Relaxed structures from a DFT study of the aqueous cleavage of the Si-N bond of Si(NHSiH3)2(NH2)-NH2 (a cluster model of silicon nitride) by OH⁻; 3 further explicit waters

They can include metastable forms and fragments. Learned potentials proposed many of the starting structures.

The reactants' complex (19 H, 4 N, 4 O and 3 Si atoms, charge -1, singlet), relaxed in B3LYP-D4 in a continuum of water:
30
pbc="F F F"
N -0.623 -0.079 1.942
Si -0.956 -0.128 0.246
N -2.585 -0.018 -0.32
Si -3.716 -1.294 -0.606
N -0.156 1.237 -0.418
Si -0.427 1.955 -1.961
N -0.404 -1.687 -0.249
O 2.355 2.305 0.862
O 3.465 0.04 0.355
O 2.192 -1.201 -1.599
O 2.109 -1.023 2.382
H -0.689 0.83 2.399
H -1.082 -0.777 2.528
H -2.991 0.918 -0.331
H -3.918 -2.163 0.585
H -5.018 -0.682 -0.971
H -3.273 -2.181 -1.713
H 0.688 1.571 0.068
H -1.685 2.748 -2.016
H -0.52 0.942 -3.047
H 0.707 2.867 -2.257
H -0.842 -2.192 -1.015
H -0.021 -2.334 0.437
H 2.214 2.318 1.82
H 2.851 1.426 0.679
H 4.43 0 0.408
H 1.314 -1.348 -1.184
H 2.723 -0.733 -0.882
H 1.202 -0.673 2.229
H 2.658 -0.643 1.63

The products' complex (19 H, 4 N, 4 O and 3 Si atoms, charge -1, singlet), relaxed in B3LYP-D4 in a continuum of water:
30
pbc="F F F"
N -0.764 -1.743 -1.317
Si -0.813 -0.151 -0.596
N 0.661 0.588 -1.147
Si 0.897 2.262 -1.468
N -2.063 0.899 -1.203
Si -3.242 1.713 -0.251
N 2.909 -0.914 1.084
O -1.016 -0.278 0.983
O -0.457 -2.613 2.115
O 1.458 -3.025 -0.037
O 0.714 1.009 2.461
H -1.528 -2.37 -1.061
H -0.646 -1.779 -2.33
H 1.507 0.022 -1.1
H 2.355 2.506 -1.623
H 0.397 3.14 -0.374
H 0.224 2.719 -2.715
H -2.119 1.049 -2.211
H -4.058 2.565 -1.156
H -4.17 0.791 0.461
H -2.638 2.59 0.788
H 2.261 -0.265 1.546
H 3.558 -1.245 1.801
H 3.462 -0.36 0.426
H -0.697 -1.728 1.704
H 0.227 -2.948 1.502
H 1.997 -2.265 0.329
H 0.723 -2.592 -0.544
H 0.038 0.54 1.871
H 0.823 1.884 2.062

An intermediate (19 H, 4 N, 4 O and 3 Si atoms, charge -1, singlet), relaxed in B3LYP-D4 in a continuum of water:
30
pbc="F F F"
N -1.444 -1.161 -1.023
Si -0.101 -0.656 0.161
N 0.787 0.144 -1.167
Si 2.476 0.482 -1.038
N 0.35 -2.298 0.627
Si 1.388 -2.755 1.913
N -1.286 0.244 1.157
O 1.229 -0.093 1.276
O -2.632 1.03 -2.147
O -0.37 2.75 -1.541
O -1.217 2.978 1.08
H -2.169 -1.728 -0.576
H -1.097 -1.728 -1.799
H 0.469 -0.072 -2.112
H 2.938 0.792 -2.428
H 2.795 1.689 -0.234
H 3.342 -0.634 -0.574
H -0.145 -3.058 0.166
H 1 -2.237 3.255
H 2.83 -2.438 1.725
H 1.312 -4.246 2.017
H -1.259 1.965 1.095
H -1.123 0.161 2.161
H 1.095 0.793 1.636
H -2.207 0.205 -1.73
H -1.95 1.72 -2.026
H -0.681 2.989 -0.637
H 0.069 1.874 -1.394
H -2.265 0.019 0.982
H -2.136 3.268 1.174

An intermediate (19 H, 4 N, 4 O and 3 Si atoms, charge -1, singlet), relaxed in B3LYP-D4 in a continuum of water:
30
pbc="F F F"
N -1.876 -0.365 0.786
Si -0.296 0.361 0.538
N -0.099 2.097 0.513
Si 0.759 2.98 1.717
N 0.337 0.143 2.204
Si 1.704 -0.781 2.65
N -1.055 0.624 -1.517
O 0.891 -0.568 -0.161
O 0.757 -0.531 -4.307
O 0.392 -2.056 -2.238
O -1.73 -2.792 -0.775
H -2.133 -0.534 1.757
H -1.806 -2.013 -0.17
H -0.419 2.644 -0.282
H 0.12 2.989 3.06
H 2.177 2.573 1.905
H 0.782 4.399 1.253
H -0.246 0.457 2.977
H 1.88 -0.665 4.128
H 1.61 -2.241 2.354
H 2.97 -0.311 2.025
H -0.335 1.023 -2.123
H -1.874 1.233 -1.586
H 0.705 -1.124 -0.99
H -1.313 -0.274 -1.933
H 0.082 -0.783 -4.953
H 1.035 -2.778 -2.261
H 0.605 -1.152 -3.51
H -2.683 0.008 0.289
H -0.94 -2.564 -1.35
